Relaxed structures: ZnS/ZnS0.8125Te0.1875 on ZnS0.8125Te0.1875(001)

Each layer is strained to the substrate's lattice, and an alloy is one quasirandom cell.

Bulk ZnS, strained in its (001) plane (ZnS), relaxed in r2SCAN+rVV10:
{"group": "Imm2", "cell": {"a": 3.893, "b": 3.893, "c": 5.201}, "sites": [["S", "2b", 0, 0.5, 0.8749], ["Zn", "2a", 0, 0, 0.1251]]}

A superlattice of the two layers (44 S, 4 Te and 48 Zn atoms), relaxed in r2SCAN:
96
Lattice="7.7852 0 0 0 7.7852 0 0 0 32.0955" pbc="T T T"
Zn 0 0.007 0.63
Zn 0 3.886 0.63
Zn 3.893 0.147 0.711
Zn 3.893 3.745 0.711
S 1.927 0.029 1.977
S 5.858 0.029 1.977
S 1.927 3.863 1.977
S 5.858 3.863 1.977
Zn 1.92 1.946 3.313
Zn 5.866 1.946 3.313
Zn 1.95 5.839 3.252
Zn 5.835 5.839 3.252
S 0 1.946 4.632
S 3.893 1.946 4.585
S 0 5.839 4.567
S 3.893 5.839 4.566
Zn 0 3.909 5.902
Zn 3.893 3.896 5.884
Zn 0 7.769 5.902
Zn 3.893 7.782 5.884
S 1.95 3.897 7.2
S 5.835 3.897 7.2
S 1.95 7.781 7.2
S 5.835 7.781 7.2
Zn 1.945 1.946 8.504
Zn 5.84 1.946 8.504
Zn 1.946 5.839 8.509
Zn 5.839 5.839 8.509
S 0 1.946 9.814
S 3.893 1.946 9.808
S 0 5.839 9.815
S 3.893 5.839 9.809
Zn 0 0 11.124
Zn 0 3.893 11.123
Zn 3.893 3.895 11.11
Zn 3.893 7.783 11.11
S 1.952 3.897 12.422
S 5.834 3.897 12.422
S 1.952 7.781 12.422
S 5.834 7.781 12.422
Zn 1.965 1.946 13.719
Zn 5.82 1.946 13.719
Zn 1.949 5.839 13.736
Zn 5.837 5.839 13.736
S 0 1.946 14.987
S 3.893 1.946 15.044
S 0 5.839 15.048
S 3.893 5.839 15.054
Zn 0 0.035 16.316
Zn 0 3.857 16.316
Zn 3.893 0.001 16.36
Zn 3.893 3.891 16.36
S 1.926 0.035 17.646
S 5.859 0.035 17.646
S 1.926 3.858 17.646
S 5.859 3.858 17.646
Zn 1.822 5.839 18.883
Zn 5.963 5.839 18.883
Zn 1.955 1.946 19.029
Zn 5.83 1.946 19.029
S 0 1.946 20.322
S 0 5.839 20.319
S 3.893 1.946 20.39
Te 3.893 5.839 20.388
Zn 0 0.004 21.633
Zn 0 3.888 21.633
Zn 3.893 0.141 21.872
Zn 3.893 3.752 21.872
S 1.861 0.023 23.061
S 5.924 0.023 23.061
S 1.861 3.869 23.061
S 5.924 3.869 23.061
Zn 1.778 1.946 24.39
Zn 6.007 1.946 24.39
Zn 1.798 5.839 24.361
Zn 5.988 5.839 24.361
S 0 1.946 25.867
Te 3.893 1.946 25.865
S 0 5.839 25.859
Te 3.893 5.839 25.865
Zn 0 0.016 27.192
Zn 0 3.877 27.192
Zn 3.893 0 27.53
Zn 3.893 3.893 27.53
S 1.849 0.031 28.663
S 5.936 0.031 28.663
S 1.849 3.862 28.663
S 5.936 3.862 28.663
Zn 1.762 5.839 29.905
Zn 6.023 5.839 29.905
Zn 1.897 1.946 30.043
Zn 5.888 1.946 30.043
S 3.893 1.946 31.325
Te 3.893 5.839 31.33
S 0 1.946 31.409
S 0 5.839 31.414
